Relaxed structures: P4mm PbTiO3(100) on Pnma Sb2Se3(100)

3 cells of PbTiO3(100) on 1 of Sb2Se3(100), with [001] along [010]; the film is strained by −0.4% and −3.4% in the plane and +1.6% along its normal. The learned potential PET-MAD placed the film on the substrate, for up to three pairs of terminations. DFT then relaxed up to 6 Å on each side of the interface, with the rest of the substrate held and the rest of the film rigid, and the same atoms of each slab alone.

The strained slab of P4mm PbTiO3(100) alone (45 O, 15 Pb and 15 Ti atoms), relaxed in r2SCAN+rVV10:
75
Lattice="3.9915 0 0 0 11.6356 0 0 0 32" pbc="T T F"
O 3.01 2.207 7.136
O 3.01 6.086 7.136
O 3.01 9.964 7.136
O 1.003 0.268 7.196
O 1.003 4.146 7.196
O 1.003 8.025 7.196
Ti 2.801 0.296 7.299
Ti 2.801 4.175 7.299
Ti 2.801 8.053 7.299
Pb 0.747 2.246 8.98
Pb 0.747 6.125 8.98
Pb 0.747 10.003 8.98
O 2.986 0.266 9.122
O 2.986 4.144 9.122
O 2.986 8.023 9.122
O 0.989 0.262 11.11
Ti 2.78 0.321 11.14
O 3.023 2.207 11.11
O 0.989 4.14 11.11
Ti 2.78 4.199 11.14
O 3.023 6.086 11.11
O 0.989 8.019 11.11
Ti 2.78 8.078 11.14
O 3.023 9.964 11.11
O 3.025 0.235 13.075
Pb 0.662 2.323 13.074
O 3.025 4.113 13.075
Pb 0.662 6.202 13.074
O 3.025 7.992 13.075
Pb 0.662 10.08 13.074
O 0.99 0.202 15.054
Ti 2.784 0.338 15.051
O 3.035 2.192 15.051
O 0.99 4.081 15.054
Ti 2.784 4.217 15.051
O 3.035 6.07 15.051
O 0.99 7.959 15.054
Ti 2.784 8.095 15.051
O 3.035 9.949 15.051
O 3.025 0.235 17.031
Pb 0.662 2.323 17.03
O 3.025 4.113 17.031
Pb 0.662 6.202 17.03
O 3.025 7.992 17.031
Pb 0.662 10.08 17.03
O 0.99 0.202 19.01
Ti 2.784 0.338 19.008
O 3.035 2.192 19.008
O 0.99 4.081 19.01
Ti 2.784 4.217 19.008
O 3.035 6.07 19.008
O 0.99 7.959 19.01
Ti 2.784 8.095 19.008
O 3.035 9.949 19.008
Pb 0.644 2.293 20.943
Pb 0.644 6.171 20.943
Pb 0.644 10.05 20.943
O 3.032 0.246 20.966
O 3.032 4.124 20.966
O 3.032 8.003 20.966
O 0.981 0.247 22.973
Ti 2.767 0.286 22.997
O 3.066 2.205 22.977
O 0.981 4.126 22.973
Ti 2.767 4.164 22.997
O 3.066 6.084 22.977
O 0.981 8.004 22.973
Ti 2.767 8.043 22.997
O 3.066 9.963 22.977
O 3.062 0.271 24.87
Pb 0.474 2.246 24.86
O 3.062 4.15 24.87
Pb 0.474 6.124 24.86
O 3.062 8.028 24.87
Pb 0.474 10.003 24.86

The interface (45 O, 15 Pb, 16 Sb, 24 Se and 15 Ti atoms), relaxed in r2SCAN+rVV10:
115
Lattice="3.9915 0 0 0 11.6356 0 0 0 57.6" pbc="T T F"
Se 0.994 2.22 7.01
Se 2.988 5.281 7.828
Sb 2.986 0.526 7.883
Se 0.998 10.084 9.007
Sb 0.992 4.043 9.072
Sb 2.988 7.879 9.989
Se 2.992 1.492 10.261
Se 0.994 6.416 11.092
Sb 0.993 11.212 11.335
Se 2.994 9.385 12.16
Se 0.998 3.567 13.115
Sb 2.994 5.378 13.894
Se 2.994 0.633 14.106
Se 0.998 7.304 14.995
Sb 0.998 1.996 15.276
Sb 2.994 9.64 15.995
Se 2.994 4.331 16.276
Se 0.998 11.002 17.165
Sb 0.998 6.258 17.377
Se 2.994 8.068 18.157
Se 0.998 2.251 19.111
Sb 2.994 0.44 19.89
Se 2.994 5.184 20.102
Se 0.998 10.149 20.992
Sb 0.998 3.822 21.272
Sb 2.994 7.814 21.992
Se 2.994 1.487 22.272
Se 0.998 6.451 23.162
Sb 0.998 11.196 23.374
Se 2.994 9.385 24.153
Se 0.981 3.582 25.095
Sb 2.971 5.416 25.896
Se 2.977 0.658 26.111
Se 0.978 7.302 26.982
Sb 0.978 2.053 27.253
Sb 2.978 9.822 28.062
Se 2.973 4.33 28.258
Se 0.981 11.072 29.324
Sb 0.95 6.314 29.362
Se 2.964 8.086 30.108
Pb 0.689 0.733 32.816
O 3.274 2.627 32.825
O 3.287 6.463 32.814
O 3.275 10.413 32.843
Pb 0.72 4.585 32.857
Pb 0.749 8.573 32.875
O 3.29 0.695 34.738
O 1.201 2.618 34.724
Ti 2.996 2.647 34.709
O 3.295 4.562 34.734
O 1.206 6.471 34.721
Ti 3.005 6.528 34.675
O 3.276 8.448 34.716
O 1.197 10.364 34.728
Ti 2.994 10.421 34.732
O 3.251 2.603 36.737
O 3.256 6.491 36.733
O 3.252 10.363 36.733
Pb 0.881 0.784 36.767
Pb 0.877 4.661 36.751
Pb 0.87 8.505 36.761
O 3.258 0.673 38.692
O 1.213 2.562 38.695
Ti 3.007 2.698 38.693
O 3.258 4.552 38.692
O 1.213 6.441 38.695
Ti 3.007 6.576 38.693
O 3.258 8.43 38.692
O 1.213 10.319 38.695
Ti 3.007 10.455 38.693
Pb 0.886 0.805 40.672
O 3.248 2.595 40.672
Pb 0.886 4.683 40.672
O 3.248 6.473 40.672
Pb 0.886 8.562 40.672
O 3.248 10.352 40.672
O 3.258 0.673 42.649
Ti 3.007 2.698 42.649
O 3.258 4.552 42.649
Ti 3.007 6.576 42.649
O 3.258 8.43 42.649
Ti 3.007 10.455 42.649
O 1.213 2.562 42.652
O 1.213 6.441 42.652
O 1.213 10.319 42.652
Pb 0.886 0.805 44.628
O 3.248 2.595 44.629
Pb 0.886 4.683 44.628
O 3.248 6.473 44.629
Pb 0.886 8.562 44.628
O 3.248 10.352 44.629
O 3.252 0.685 46.587
O 1.217 2.612 46.59
Ti 3.006 2.682 46.563
O 3.252 4.563 46.587
O 1.217 6.491 46.59
Ti 3.006 6.56 46.563
O 3.252 8.442 46.587
O 1.217 10.369 46.59
Ti 3.006 10.438 46.563
O 3.213 2.62 48.573
O 3.213 6.499 48.573
O 3.213 10.377 48.573
Pb 0.955 0.74 48.707
Pb 0.955 4.618 48.707
Pb 0.955 8.497 48.707
Ti 3.019 2.666 50.4
Ti 3.019 6.545 50.4
Ti 3.019 10.423 50.4
O 1.223 2.623 50.514
O 1.223 6.501 50.514
O 1.223 10.38 50.514
O 3.227 0.683 50.574
O 3.227 4.561 50.574
O 3.227 8.44 50.574

The strained slab of P4mm PbTiO3(100) alone (45 O, 15 Pb and 15 Ti atoms), relaxed in r2SCAN+rVV10:
75
Lattice="3.9915 0 0 0 11.6356 0 0 0 32" pbc="T T F"
Pb 0.701 0.734 7.138
O 3.28 2.634 7.128
Pb 0.701 4.612 7.138
O 3.28 6.512 7.128
Pb 0.701 8.491 7.138
O 3.28 10.39 7.128
O 3.295 0.694 9.024
O 1.205 2.612 9.022
Ti 3 2.652 9.001
O 3.295 4.572 9.024
O 1.205 6.491 9.022
Ti 3 6.531 9.001
O 3.295 8.451 9.024
O 1.205 10.37 9.022
Ti 3 10.409 9.001
O 3.258 2.612 11.032
O 3.258 6.49 11.032
O 3.258 10.369 11.032
Pb 0.879 0.772 11.055
Pb 0.879 4.651 11.055
Pb 0.879 8.529 11.055
O 3.264 0.677 12.989
O 1.218 2.566 12.992
Ti 3.013 2.702 12.989
O 3.264 4.555 12.989
O 1.218 6.444 12.992
Ti 3.013 6.58 12.989
O 3.264 8.434 12.989
O 1.218 10.323 12.992
Ti 3.013 10.459 12.989
Pb 0.891 0.808 14.968
O 3.253 2.598 14.969
Pb 0.891 4.687 14.968
O 3.253 6.477 14.969
Pb 0.891 8.565 14.968
O 3.253 10.355 14.969
O 3.264 0.677 16.945
O 1.218 2.566 16.948
Ti 3.013 2.702 16.945
O 3.264 4.555 16.945
O 1.218 6.444 16.948
Ti 3.013 6.58 16.945
O 3.264 8.434 16.945
O 1.218 10.323 16.948
Ti 3.013 10.459 16.945
Pb 0.891 0.808 18.924
O 3.253 2.598 18.925
Pb 0.891 4.687 18.924
O 3.253 6.477 18.925
Pb 0.891 8.565 18.924
O 3.253 10.355 18.925
O 3.257 0.688 20.883
O 1.222 2.616 20.887
Ti 3.011 2.685 20.86
O 3.257 4.567 20.883
O 1.222 6.494 20.887
Ti 3.011 6.564 20.86
O 3.257 8.445 20.883
O 1.222 10.373 20.887
Ti 3.011 10.442 20.86
O 3.218 2.624 22.87
O 3.218 6.503 22.87
O 3.218 10.381 22.87
Pb 0.96 0.743 23.004
Pb 0.96 4.622 23.004
Pb 0.96 8.501 23.004
Ti 3.024 2.67 24.697
Ti 3.024 6.548 24.697
Ti 3.024 10.427 24.697
O 1.228 2.626 24.811
O 1.228 6.505 24.811
O 1.228 10.383 24.811
O 3.232 0.686 24.87
O 3.232 4.565 24.87
O 3.232 8.444 24.87
